Relaxed surfaces of RaGe3 (R-3m)

Miller indices refer to the conventional cell with roughly a = 4.2 Å, c = 44.0 Å. A slab's termination, or an adsorbate's site, needn't be the most stable one. Unless it was free, the lattice is the bulk crystal's, which may come from another functional.

A (10-17) slab (24 Ge and 8 Ra atoms), relaxed in r2SCAN+rVV10 with the first 16 atoms held:
32
Lattice="4.1719 0 0 -2.0859 16.8844 0 0 0 26.5415" pbc="T T F"
Ge 0 5 11.09
Ge 2.086 11.672 11.416
Ra 0 9.026 11.551
Ge 2.086 1.525 11.703
Ge 2.086 6.34 11.708
Ra 2.086 15.724 11.861
Ge 0 13.077 11.996
Ge 0 2.865 12.321
Ge 2.086 6.804 14.221
Ge 0 13.476 14.546
Ra 2.086 10.829 14.681
Ge 0 3.328 14.834
Ge 0 8.144 14.838
Ra 2.086 0.643 14.991
Ge 2.086 14.881 15.126
Ge 2.086 4.669 15.451
Ge 0 9.44 8.19
Ge 2.086 15.883 8.295
Ra 2.086 6.614 8.355
Ra 0 13.271 8.507
Ge 2.086 0.264 8.58
Ge 0 3.915 8.774
Ge 2.086 10.651 8.917
Ge 2.086 2.587 9.357
Ge 0 7.082 17.185
Ge 2.086 15.902 17.625
Ge 2.086 5.754 17.767
Ge 0 9.405 17.962
Ra 0 13.282 18.034
Ra 0 3.055 18.186
Ge 2.086 10.671 18.246
Ge 2.086 0.228 18.352

A (01-18) slab (24 Ge and 8 Ra atoms), relaxed in r2SCAN+rVV10:
32
Lattice="4.1719 0 0 0 17.5168 0 0 0 26.6342" pbc="T T F"
Ge 2.086 9.161 8.084
Ge 0 15.612 8.266
Ge 0 0.535 8.579
Ra 2.086 5.86 8.599
Ra 0 12.192 8.588
Ge 2.086 1.715 9.331
Ge 0 8.715 9.487
Ge 2.086 15.388 9.736
Ge 0 6.634 11.054
Ge 2.086 13.312 11.103
Ge 2.086 17.39 11.189
Ra 0 3.208 11.629
Ra 2.086 9.992 11.759
Ge 2.086 6.672 12.591
Ge 0 13.336 12.579
Ge 0 17.448 12.607
Ge 2.086 4.515 14.043
Ge 0 11.257 14.027
Ge 0 15.368 14.055
Ra 2.086 1.195 14.875
Ra 0 7.979 15.006
Ge 2.086 11.315 15.445
Ge 2.086 15.392 15.531
Ge 0 4.554 15.58
Ge 2.086 13.316 16.898
Ge 0 2.472 17.148
Ge 2.086 9.473 17.303
Ra 2.086 5.328 18.035
Ra 0 16.512 18.046
Ge 0 10.653 18.055
Ge 0 13.093 18.368
Ge 2.086 2.026 18.55

A (0001) slab (6 Ge and 2 Ra atoms), relaxed in r2SCAN+rVV10:
8
Lattice="4.1719 0 0 -2.0859 3.613 0 0 0 28.0852" pbc="T T F"
Ge 0 0 7.961
Ge 0 2.409 8.73
Ra 2.086 1.204 11.19
Ge 0 0 13.577
Ge 0 2.409 14.508
Ra 2.086 1.204 16.895
Ge 0 0 19.355
Ge 0 2.409 20.124

A (0 1 -1 11) slab (48 Ge and 16 Ra atoms), relaxed in r2SCAN+rVV10 with the first 24 atoms held:
64
Lattice="8.3438 0 0 2.0859 19.7361 0 0 0 26.5633" pbc="T T F"
Ge 2.086 5.828 11.782
Ge 6.258 5.828 11.782
Ra 2.086 2.428 11.953
Ra 6.258 2.428 11.953
Ge 2.086 9.904 12.223
Ge 6.258 9.904 12.223
Ge 4.172 18.798 12.154
Ge 8.344 18.798 12.154
Ge 4.172 5.652 13.247
Ge 8.344 5.652 13.247
Ge 4.172 16.493 13.316
Ge 8.344 16.493 13.316
Ra 4.172 13.127 13.517
Ra 8.344 13.127 13.517
Ge 4.172 9.727 13.688
Ge 8.344 9.727 13.688
Ge 4.172 3.403 14.46
Ge 8.344 3.403 14.46
Ra 0 0.003 14.631
Ra 4.172 0.003 14.631
Ge 2.086 16.373 14.832
Ge 6.258 16.373 14.832
Ge 4.172 7.478 14.901
Ge 8.344 7.478 14.901
Ra 4.175 18.86 7.984
Ra 8.341 18.856 7.983
Ge 2.07 2.317 8.189
Ge 6.271 2.315 8.182
Ge 4.97 13.226 8.98
Ge 7.543 13.224 8.976
Ra 4.17 5.197 9.139
Ra 8.347 5.185 9.132
Ge 4.184 8.603 9.177
Ge 8.346 8.595 9.179
Ge 4.173 1.739 9.556
Ge 8.341 1.678 9.575
Ge 4.099 11.069 9.67
Ge 8.418 11.065 9.658
Ge 2.096 8.056 10.616
Ge 6.265 8.069 10.6
Ra 2.086 15.484 10.556
Ge 2.085 19.014 10.61
Ge 6.258 19.136 10.622
Ra 6.259 15.821 10.814
Ge 2.081 11.953 10.859
Ge 6.262 12.211 11.045
Ge 2.025 3.103 15.967
Ge 6.278 3.254 15.952
Ge 6.259 14.132 16.012
Ge 2.086 14.179 16.081
Ge 6.218 7.116 16.283
Ra 2.097 10.509 16.328
Ra 6.252 10.475 16.314
Ge 2.125 7.215 16.373
Ge 3.233 5.069 16.748
Ge 6.274 1.022 17.216
Ge 4.171 13.355 17.199
Ge 8.346 13.355 17.204
Ge 2.106 0.938 17.302
Ra 4.181 16.931 17.506
Ra 8.346 16.91 17.516
Ge 5.657 5.092 17.637
Ge 6.308 19.72 18.164
Ge 10.415 19.717 18.161

A (11-29) slab (36 Ge and 12 Ra atoms), relaxed in r2SCAN+rVV10:
48
Lattice="7.2259 0 0 -1.2043 15.9115 0 0 0 27.1234" pbc="T T F"
Ra -0.11 3.242 7.896
Ge 3.685 9.25 8.705
Ge 4.763 15.656 8.808
Ge -0.067 15.692 8.856
Ge 2.337 5.214 9.048
Ge 1.878 7.713 9.024
Ge 4.862 5.393 9.16
Ra 5.786 12.258 9.175
Ra 3.558 2.043 9.722
Ge 4.943 7.664 10.163
Ge 0.03 8.64 10.41
Ge 1.113 14.122 10.466
Ge 3.564 14.774 10.847
Ge 6.008 4.033 10.961
Ge 1.163 4.81 11.285
Ra 2.329 11.044 11.282
Ra -0.012 1.038 11.934
Ge 1.211 7.135 12.174
Ge 3.673 7.792 12.346
Ge 4.808 13.107 12.399
Ge 2.431 3.167 12.721
Ge -0.003 13.913 12.827
Ge 4.809 3.908 13.143
Ra 6.028 10.044 13.304
Ra 3.607 0.125 13.82
Ge 4.825 6.26 13.98
Ge 1.207 12.168 14.296
Ge -0.022 7.001 14.403
Ge 3.623 12.973 14.725
Ge 5.961 2.377 14.777
Ge 1.197 3.034 14.949
Ra 2.42 9.131 15.189
Ge 1.246 5.359 15.838
Ra -1.125 15.037 15.841
Ge 3.627 6.136 16.162
Ge 4.866 11.306 16.276
Ge 2.379 1.528 16.713
Ge 0.091 11.959 16.658
Ge 4.692 2.504 16.961
Ra 6.076 8.126 17.401
Ra 2.644 13.822 17.949
Ge 4.773 4.776 17.964
Ge 0.531 2.456 18.1
Ge 0.072 4.954 18.075
Ge 1.272 10.388 18.267
Ge 3.667 10.425 18.316
Ge 5.95 0.918 18.418
Ra 2.518 6.927 19.228

A (0 1 -1 14) slab (60 Ge and 20 Ra atoms), relaxed in r2SCAN+rVV10 with the first 30 atoms held:
80
Lattice="8.3438 0 0 0 22.3224 0 0 0 27.759" pbc="T T F"
Ge 0 2.167 12
Ge 4.172 2.167 12
Ge 0 15.349 12.491
Ge 4.172 15.349 12.491
Ra 0 18.716 12.696
Ra 4.172 18.716 12.696
Ge 0 6.16 12.926
Ge 4.172 6.16 12.926
Ge 0 22.111 12.934
Ge 4.172 22.111 12.934
Ra 0 9.556 13.165
Ra 4.172 9.556 13.165
Ge 0 12.922 13.369
Ge 4.172 12.922 13.369
Ge 0 3.782 13.861
Ge 4.172 3.782 13.861
Ge 2.086 21.761 14.367
Ge 6.258 21.761 14.367
Ge 2.086 12.621 14.859
Ge 6.258 12.621 14.859
Ra 2.086 15.987 15.063
Ra 6.258 15.987 15.063
Ge 2.086 3.431 15.294
Ge 6.258 3.431 15.294
Ge 2.086 19.382 15.302
Ge 6.258 19.382 15.302
Ra 2.086 6.827 15.532
Ra 6.258 6.827 15.532
Ge 2.086 10.193 15.737
Ge 6.258 10.193 15.737
Ra 0.025 2.66 7.979
Ge 4.149 5.522 8.282
Ge 8.34 5.733 8.367
Ra 4.176 15.773 8.361
Ra 8.338 15.785 8.356
Ge 4.935 10.153 8.785
Ge 7.514 10.213 8.755
Ge 0.017 18.928 8.939
Ge 4.156 18.912 8.941
Ge 4.105 7.9 9.147
Ge 0.098 8.042 9.224
Ge 6.213 4.903 9.632
Ge 2.113 4.893 9.702
Ge 2.085 18.105 10.247
Ge 6.26 18.184 10.236
Ra 2.104 21.535 10.283
Ra 6.228 21.561 10.261
Ge 2.116 2.506 10.526
Ge 6.235 2.538 10.533
Ge 2.129 8.627 10.527
Ra 2.075 12.164 10.512
Ge 6.255 8.862 10.669
Ra 6.246 12.514 10.858
Ge 2.083 15.647 10.982
Ge 6.261 15.79 11.011
Ge 2.083 6.393 11.619
Ge 6.261 6.375 11.555
Ge 6.216 1.039 16.226
Ge 2.051 1.142 16.16
Ge 4.232 18.977 16.763
Ge 8.326 19.128 16.754
Ge 0.027 9.829 17.27
Ge 4.146 9.837 17.276
Ge 0.026 0.538 17.504
Ra 0.007 13.121 17.503
Ra 4.153 13.13 17.505
Ge 4.067 0.649 17.624
Ge 8.33 16.813 17.758
Ge 2.992 20.802 17.771
Ge 4.15 16.733 17.853
Ra 0.002 3.837 18.03
Ra 4.178 3.883 18.031
Ge 0.027 7.435 18.145
Ge 4.147 7.447 18.156
Ge 2.04 15.711 18.62
Ge 6.27 15.7 18.594
Ge 0.583 20.726 18.667
Ge 2.086 6.532 19.176
Ge 6.262 6.485 19.238
Ra 6.262 9.663 19.865

A (0 2 -2 13) slab (84 Ge and 28 Ra atoms), relaxed in r2SCAN+rVV10 with the first 44 atoms held:
112
Lattice="8.3438 0 0 2.0859 33.184 0 0 0 26.9766" pbc="T T F"
Ge 4.172 1.469 11.552
Ge 8.344 1.469 11.552
Ra 4.172 27.151 11.635
Ra 8.344 27.151 11.635
Ge 4.172 17.025 11.68
Ge 8.344 17.025 11.68
Ge 2.086 30.592 12.111
Ge 6.258 30.592 12.111
Ge 4.172 12.964 12.239
Ge 8.344 12.964 12.239
Ra 2.086 20.466 12.156
Ra 6.258 20.466 12.156
Ge 4.172 23.934 12.645
Ge 8.344 23.934 12.645
Ge 2.086 6.239 12.738
Ge 6.258 6.239 12.738
Ge 2.086 17.209 13.145
Ge 6.258 17.209 13.145
Ra 4.172 9.707 13.228
Ra 8.344 9.707 13.228
Ge 2.086 32.765 13.273
Ge 6.258 32.765 13.273
Ra 2.086 3.022 13.749
Ra 6.258 3.022 13.749
Ge 2.086 13.148 13.703
Ge 6.258 13.148 13.703
Ge 2.086 28.704 13.832
Ge 6.258 28.704 13.832
Ge 4.172 6.49 14.238
Ge 8.344 6.49 14.238
Ge 4.172 21.979 14.331
Ge 8.344 21.979 14.331
Ge 4.172 32.949 14.737
Ge 8.344 32.949 14.737
Ra 2.086 25.447 14.821
Ra 6.258 25.447 14.821
Ge 2.086 15.321 14.866
Ge 6.258 15.321 14.866
Ra 4.172 18.762 15.341
Ra 8.344 18.762 15.341
Ge 4.172 28.888 15.296
Ge 8.344 28.888 15.296
Ge 2.086 11.259 15.425
Ge 6.258 11.259 15.425
Ge 4.155 26.047 7.998
Ge 8.359 26.036 7.992
Ra 6.26 28.984 8.241
Ra 2.087 29.484 8.374
Ra 4.172 22.787 8.772
Ra 8.343 22.777 8.779
Ge 4.869 32.019 8.913
Ge 7.65 32.019 8.91
Ge 2.087 15.021 9.04
Ge 6.256 15.04 9.008
Ge 2.931 2.944 9.143
Ge 5.404 2.943 9.137
Ge 2.087 17.469 9.342
Ge 6.257 17.471 9.343
Ge 6.259 25.718 9.443
Ge 2.084 25.776 9.414
Ge 8.342 8.621 9.63
Ra 6.272 11.765 9.844
Ge 4.167 18.803 9.78
Ge 8.349 18.801 9.78
Ra 4.167 5.781 9.945
Ge 4.176 9.058 9.872
Ra 2.073 11.762 9.851
Ra 8.333 4.807 10.118
Ge 2.145 0.876 10.185
Ge 6.197 0.877 10.185
Ge 4.189 14.83 10.537
Ge 8.326 14.835 10.534
Ge 4.238 30.331 10.704
Ge 8.278 30.331 10.702
Ge 2.032 8.217 11.025
Ge 6.309 8.205 11.019
Ge 2.086 23.802 11.135
Ge 6.257 23.765 11.137
Ge 2.086 22.106 15.845
Ge 6.257 22.136 15.842
Ge 4.195 4.606 16.003
Ge 8.313 4.629 16.026
Ge 4.237 15.526 16.271
Ge 8.279 15.53 16.273
Ge 4.153 31.085 16.441
Ge 8.364 31.083 16.444
Ra 2.092 7.279 16.686
Ge 4.133 11.693 16.852
Ge 8.383 11.698 16.854
Ra 4.172 0.992 17.124
Ra 8.342 0.99 17.145
Ge 2.082 3.824 17.162
Ge 4.166 27.116 17.197
Ge 8.351 27.118 17.197
Ge 6.255 4.09 17.311
Ra 6.259 8.403 17.281
Ge 6.259 20.178 17.546
Ge 2.084 20.119 17.562
Ge 6.258 28.45 17.605
Ge 2.087 28.455 17.672
Ge 6.257 30.892 17.932
Ge 4.86 13.806 18.02
Ge 7.666 13.809 18.026
Ge 2.087 30.893 17.97
Ra 4.172 23.101 18.213
Ra 8.343 23.114 18.205
Ge 0.889 9.895 18.404
Ge 3.29 9.892 18.408
Ra 2.086 16.381 18.602
Ra 6.261 16.85 18.727
Ge 4.156 19.826 18.974
Ge 8.358 19.844 18.984

A (1 1 -2 15) slab (42 Ge and 14 Ra atoms), relaxed in r2SCAN+rVV10 with the first 24 atoms held:
56
Lattice="7.2259 0 0 -1.2043 17.9665 0 0 0 26.8332" pbc="T T F"
Ge 1.204 0.636 11.449
Ge 1.204 7.694 11.357
Ge 0 11.606 11.584
Ra 2.409 4.524 11.659
Ra 1.204 15.469 11.777
Ge 3.613 8.388 11.852
Ge 3.613 1.392 11.988
Ge 2.409 12.3 12.079
Ge 4.817 6.483 13.055
Ge 3.613 17.391 13.147
Ge 3.613 10.395 13.283
Ra 6.022 3.313 13.358
Ra 4.817 14.259 13.476
Ge 0 7.177 13.551
Ge 0 0.181 13.686
Ge 6.022 11.089 13.778
Ge 1.204 5.272 14.754
Ge 0 16.18 14.846
Ge 0 9.184 14.981
Ra 2.409 2.102 15.056
Ge 3.613 5.966 15.249
Ra 1.204 13.048 15.174
Ge 2.409 16.936 15.385
Ge 2.409 9.878 15.476
Ra 2.264 7.54 8.139
Ra 2.307 0.579 8.244
Ge 1.11 10.717 8.214
Ge 1.161 3.863 8.371
Ge 0.384 13.173 8.355
Ge 3.571 3.928 8.461
Ge 2.211 14.823 8.636
Ge 4.793 2.056 9.715
Ge 4.749 9.117 9.712
Ge 3.097 10.985 9.65
Ge 3.757 13.29 9.794
Ra 5.956 5.941 9.86
Ra 4.727 16.794 9.967
Ge 0.001 2.606 10.23
Ge -0.044 9.615 10.19
Ge 6.175 13.596 10.378
Ge 4.664 3.976 16.455
Ge 3.657 7.957 16.643
Ge 3.612 14.966 16.603
Ra 6.112 0.778 16.866
Ge -0.144 4.282 17.039
Ra 4.882 11.631 16.973
Ge 6.09 8.455 17.121
Ge 6.046 15.516 17.118
Ge 0.516 6.587 17.183
Ge 1.402 2.748 18.197
Ge 0.042 13.644 18.373
Ge 3.229 4.399 18.478
Ge 2.452 13.709 18.462
Ge 2.503 6.855 18.619
Ra 1.306 16.993 18.589
Ra 1.349 10.032 18.694

A (0 1 -1 11) slab (48 Ge and 16 Ra atoms), relaxed in r2SCAN+rVV10:
64
Lattice="8.3438 0 0 -2.0859 19.7361 0 0 0 25.6082" pbc="T T F"
Ra 2.065 3.646 8.131
Ra 6.285 3.653 8.132
Ge -0.922 19.568 8.126
Ge 2.105 6.97 8.17
Ge 6.24 6.983 8.18
Ge 4.967 19.606 8.197
Ge 3.31 15.514 8.834
Ra 4.148 9.832 8.91
Ge 0.85 15.537 8.9
Ra 0.013 9.86 8.951
Ge 0.07 13.242 9.324
Ge 4.101 13.23 9.301
Ge 0.005 6.431 9.518
Ge 4.169 6.379 9.571
Ge -0.255 17.591 9.667
Ge 4.38 17.555 9.671
Ra 4.173 0.546 10.447
Ge 0.002 4.141 10.638
Ge 4.176 4.07 10.696
Ge 6.245 13.132 10.692
Ge 2.097 12.949 10.826
Ge 2.102 16.79 10.98
Ra 0.002 0.869 11.167
Ge 6.238 17.002 11.179
Ge 6.226 10.737 11.523
Ge 2.098 10.611 11.624
Ra 6.294 7.387 11.94
Ra 2.055 7.319 11.976
Ge 2.01 3.914 12.183
Ge 6.342 3.927 12.186
Ge 6.249 14.801 12.503
Ge 2.13 14.725 12.582
Ge -0.038 10.532 12.997
Ge 4.187 10.457 13.076
Ge 2.168 1.607 13.396
Ge 6.18 1.594 13.393
Ra 0.037 17.938 13.603
Ra 4.142 17.871 13.638
Ge -0.006 14.646 13.955
Ge 4.21 14.52 14.056
Ra 4.176 4.652 14.412
Ge 4.198 8.256 14.4
Ge -0.01 8.467 14.599
Ge -0.004 12.308 14.752
Ge 4.176 1.38 14.941
Ge 0.002 1.451 14.883
Ge 4.191 12.125 14.887
Ra 0.005 4.975 15.132
Ge 2.347 7.666 15.912
Ge 6.056 7.702 15.908
Ge 6.267 18.878 16.008
Ge 2.087 18.826 16.061
Ge 2.022 12.015 16.255
Ge 6.335 12.027 16.278
Ra 2.079 15.397 16.627
Ge 1.242 9.72 16.679
Ge 7.126 9.744 16.745
Ra 6.288 15.425 16.668
Ra 2.113 1.875 17.447
Ra 6.237 1.868 17.447
Ge 5.469 5.652 17.382
Ge -0.013 18.288 17.409
Ge 4.196 18.274 17.398
Ge 3.015 5.689 17.453

A (0 1 -1 14) slab (60 Ge and 20 Ra atoms), relaxed in r2SCAN+rVV10 with the first 32 atoms held:
80
Lattice="8.3438 0 0 0 22.3224 0 0 0 27.5281" pbc="T T F"
Ge 0 19.032 11.769
Ge 4.172 19.032 11.769
Ge 0 9.892 12.261
Ge 4.172 9.892 12.261
Ra 0 13.258 12.465
Ra 4.172 13.258 12.465
Ge 0 0.702 12.696
Ge 4.172 0.702 12.696
Ge 0 16.653 12.703
Ge 4.172 16.653 12.703
Ra 0 4.098 12.934
Ra 4.172 4.098 12.934
Ge 0 7.464 13.138
Ge 4.172 7.464 13.138
Ge 0 20.646 13.63
Ge 4.172 20.646 13.63
Ge 2.086 16.303 14.136
Ge 6.258 16.303 14.136
Ge 2.086 7.163 14.628
Ge 6.258 7.163 14.628
Ra 2.086 10.529 14.833
Ra 6.258 10.529 14.833
Ge 2.086 13.924 15.071
Ge 6.258 13.924 15.071
Ge 2.086 20.296 15.063
Ge 6.258 20.296 15.063
Ra 2.086 1.369 15.302
Ra 6.258 1.369 15.302
Ge 2.086 4.735 15.506
Ge 6.258 4.735 15.506
Ge 2.086 17.917 15.998
Ge 6.258 17.917 15.998
Ra 4.176 10.32 8.13
Ra 8.339 10.341 8.126
Ge 0.017 0.048 8.194
Ge 4.157 0.05 8.198
Ge 4.958 4.675 8.582
Ge 7.559 4.673 8.583
Ge 0.016 13.464 8.727
Ge 4.152 13.452 8.71
Ge 0.075 2.44 8.989
Ge 4.098 2.443 8.99
Ge 6.259 21.653 9.4
Ge 2.087 21.669 9.496
Ra 2.087 16.114 9.912
Ra 6.255 16.136 9.876
Ge 2.088 12.65 10.033
Ge 6.254 12.738 10.018
Ra 2.087 6.653 10.216
Ge 2.085 3.152 10.315
Ge 2.086 19.357 10.33
Ge 6.256 19.38 10.355
Ge 6.257 3.401 10.471
Ra 6.259 7.051 10.607
Ge 2.085 10.178 10.752
Ge 6.258 10.338 10.787
Ge 6.257 0.896 11.307
Ge 2.087 0.917 11.407
Ge 8.29 13.514 16.515
Ge 4.188 13.659 16.515
Ge -0.001 4.312 16.999
Ge 4.172 4.3 16.995
Ra 0.009 7.683 17.297
Ra 4.177 7.676 17.292
Ge 4.135 17.365 17.286
Ge 0.04 17.504 17.437
Ge 4.188 11.363 17.545
Ge 0.023 11.286 17.626
Ge 1.138 15.346 17.568
Ge 0 1.87 17.765
Ge 4.17 1.852 17.764
Ra 4.164 20.704 17.814
Ra 0.01 20.762 17.803
Ge 2.131 10.248 18.375
Ge 6.249 10.257 18.375
Ge 3.566 15.24 18.434
Ge 2.087 1.103 19.065
Ge 6.256 1.098 19.06
Ra 2.087 4.246 19.625
Ra 6.256 4.24 19.628

A (01-12) slab (18 Ge and 6 Ra atoms), relaxed in r2SCAN+rVV10:
24
Lattice="4.1719 0 0 0 14.8262 0 0 0 26.2146" pbc="T T F"
Ra 2.086 2.405 8.197
Ge 0 6.873 8.777
Ge 0 14.47 8.847
Ge 2.086 8.225 9.25
Ge 0 4.567 9.856
Ra 0 11.053 10.222
Ge 2.086 14.308 10.236
Ge 2.086 4.769 11.317
Ge 2.086 7.248 11.56
Ra 0 1.68 11.965
Ge 2.086 13.027 12.398
Ge 0 8.199 12.591
Ge 2.086 3.692 13.624
Ge 0 13.691 13.817
Ra 2.086 10.211 14.249
Ge 0 4.644 14.655
Ge 0 7.123 14.898
Ra 2.086 0.839 15.992
Ge 0 12.41 15.979
Ge 2.086 7.325 16.359
Ge 0 3.666 16.964
Ge 2.086 5.018 17.437
Ge 2.086 12.248 17.367
Ra 0 9.487 18.018
